Relaxed point defects in YCoSi3 (I4mm)

Each is one defect in a periodic cell, named by the atoms that it adds and removes. Nearby atoms may have rearranged, and its site needn't be the most stable one. Unless it was free, the lattice is the bulk crystal's, which may come from another functional.

Ga in place of one Y atom (Co12GaSi36Y11), relaxed in r2SCAN:
60
Lattice="6.056 6.056 4.7449 4.0373 -4.0373 9.4899 0 0 -18.9798" pbc="T T T"
Ga 6.059 5.754 -13.877
Co 4.045 4.042 -12.743
Si 2.027 0.002 -11.813
Si 4.03 2.009 -11.815
Si 6.059 3.957 -11.765
Si 2.146 -2.135 -10.166
Si 2.017 2.017 -10.228
Si 6.063 2.004 -10.209
Y 0.013 0 -9.526
Y 4.037 0.002 -9.513
Co 2 -1.986 -7.998
Co 6.075 2.04 -8.021
Si 4.049 -2.018 -7.097
Si 2.017 0.028 -7.071
Si 6.048 0.039 -7.051
Si 4.047 2.027 -7.076
Si 6.066 4.052 -7.064
Si 8.117 2.023 -7.041
Si 4.049 -4.022 -5.483
Si 4.044 0.007 -5.48
Si 8.168 0.103 -5.439
Y 2.02 -1.997 -4.767
Y 6.084 -1.982 -4.774
Y 6.053 2.035 -4.767
Co 4.048 -4.025 -3.287
Co 4.026 0.013 -3.283
Si 4.063 -2.005 -2.333
Si 1.987 0.009 -2.294
Si 6.049 0.001 -2.327
Si 4.018 2.023 -2.316
Si 8.047 2.041 -2.317
Si 6.034 4.04 -2.328
Si 1.954 -1.933 -0.713
Si 6.052 2.034 -0.731
Y 4.045 0.013 -0.029
Y 8.077 0.011 -0.019
Co 2.011 -2.005 1.478
Co 6.062 -1.995 1.457
Co 6.072 2.047 1.463
Si 4.041 -2.008 2.41
Si 2.056 0.031 2.422
Si 6.06 0.023 2.415
Si 4.073 2.033 2.441
Si 8.087 2.019 2.42
Si 6.059 4.088 2.441
Si 4.043 0.013 4.016
Si 8.082 0.01 4.003
Y 2.03 -2.011 4.73
Y 6.051 -2.018 4.722
Y 6.065 2.015 4.72
Co 4.042 -4.026 6.137
Co 4.041 -0.012 6.211
Co 8.058 -0.002 6.199
Si 4.042 -2.049 7.203
Si 6.05 -0.019 7.176
Si 8.069 2.016 7.154
Si 10.084 2.025 8.722
Si 5.943 -2.128 8.821
Y 8.057 -0.014 9.47
Co 6.101 -1.969 10.991

Ga in place of one Co atom (Co11GaSi36Y12), relaxed in r2SCAN:
60
Lattice="6.056 6.056 4.7449 4.0373 -4.0373 9.4899 0 0 -18.9798" pbc="T T T"
Si 0.007 0.007 -15.175
Si 4.043 4.043 -14.947
Y 2.029 2.029 -14.248
Ga 0.003 0.003 -12.797
Co 4.033 4.033 -12.748
Si 4.061 2.009 -11.795
Si 6.063 3.975 -11.818
Si 2.206 -0.012 -11.696
Si 2.029 -2.029 -10.228
Si 2.02 2.02 -10.239
Si 6.065 1.997 -10.236
Y 4.088 0.006 -9.462
Y 4.024 4.024 -9.523
Co 2.008 -2.009 -8.025
Co 2.015 2.015 -8.041
Co 6.061 1.971 -8.036
Si 4.029 -1.944 -7.068
Si 1.992 0.008 -7.067
Si 4.03 1.993 -7.064
Si 6.081 -0.016 -7.04
Si 8.078 1.992 -7.048
Si 6.062 3.852 -6.956
Si 4.03 0.014 -5.491
Si 4.025 4.025 -5.504
Y 2.017 2.017 -4.775
Y 6.048 1.975 -4.718
Y 6.05 6.05 -4.742
Co 4.029 0.049 -3.291
Co 4.049 4.049 -3.303
Si 2.011 0.033 -2.308
Si 6.047 0.024 -2.305
Si 8.013 2.026 -2.328
Si 4.025 2.05 -2.311
Si 6.049 4.053 -2.316
Si 4.025 -1.832 -2.206
Si 2.008 -2.009 -0.738
Si 2.019 2.019 -0.723
Si 6.034 2.028 -0.747
Si 6.049 6.049 -0.723
Y 0.007 0.007 -0.002
Y 4.043 0.05 0.027
Y 4.041 4.041 -0.013
Y 8.055 4.056 -0.031
Co 2.028 -2.029 1.465
Co 2.015 2.015 1.479
Co 6.008 2.024 1.454
Co 6.054 6.054 1.473
Si 4.046 -2.045 2.423
Si 2.093 -0.008 2.422
Si 6.03 -0.007 2.426
Si 6.029 4.041 2.442
Si 4.021 2.044 2.45
Si 7.89 2.025 2.534
Si 4.051 -0.007 3.999
Y 6.012 2.01 4.772
Co 4.087 -0.008 6.199
Si 4.07 -2.026 7.182
Si 6.087 -0.012 7.179
Si 8.091 2.011 7.174
Y 8.093 4.017 9.459

Ga in place of one Si atom (Co12GaSi35Y12), relaxed in r2SCAN:
60
Lattice="6.056 6.056 4.7449 4.0373 -4.0373 9.4899 0 0 -18.9798" pbc="T T T"
Si 4.04 4.04 -14.951
Y 2.029 2.02 -14.238
Si 2.019 0 -11.802
Si 4.036 2.023 -11.802
Si 6.059 4.062 -11.794
Si 2.02 2.014 -10.211
Si 6.058 2.023 -10.213
Si 6.057 6.052 -10.193
Y 4.039 -0.004 -9.51
Y 4.036 4.032 -9.496
Co 2.018 2.015 -8.014
Co 6.052 2.009 -8.018
Co 6.057 6.051 -8.007
Ga 4.038 -2.019 -7.078
Si 2.001 -0.015 -7.067
Si 6.066 -0.017 -7.066
Si 4.036 1.985 -7.054
Si 8.072 2.004 -7.062
Si 6.045 4.029 -7.061
Si 0.001 0.001 -5.466
Si 4.031 4.031 -5.472
Si 8.066 4.037 -5.484
Si 4.039 0.004 -5.447
Y 6.053 2.023 -4.759
Co 4.042 0.005 -3.261
Co 8.08 0.007 -3.266
Co 7.985 4.039 -3.311
Si 4.033 -2.019 -2.312
Si 2.02 -0.006 -2.313
Si 6.062 0.001 -2.309
Si 4.04 2.026 -2.316
Si 8.056 2.037 -2.32
Si 6.026 4.036 -2.313
Si 2.017 -2.016 -0.719
Si 2.031 2.023 -0.737
Si 6.061 2.02 -0.721
Y 4.045 0 -0.013
Y 4.042 4.037 -0.012
Y 8.069 4.037 -0.003
Co 2.111 2.019 1.436
Co 2.019 -2.012 1.477
Co 6.075 2.019 1.473
Si 4.038 -2.021 2.434
Si 2.029 0.017 2.425
Si 6.055 -0.001 2.433
Si 4.07 2.016 2.436
Si 8.081 2.013 2.44
Si 6.053 4.037 2.433
Si 4.038 0.002 4.023
Y 2.021 -2.019 4.738
Y 6.052 -2.018 4.737
Y 6.057 2.022 4.74
Y 10.085 2.017 4.731
Co 4.036 -4.037 6.218
Co 4.035 0.003 6.217
Co 8.058 0.006 6.212
Si 4.036 -2.017 7.175
Si 6.05 0.008 7.177
Si 8.07 2.024 7.176
Y 4.04 -4.031 9.471
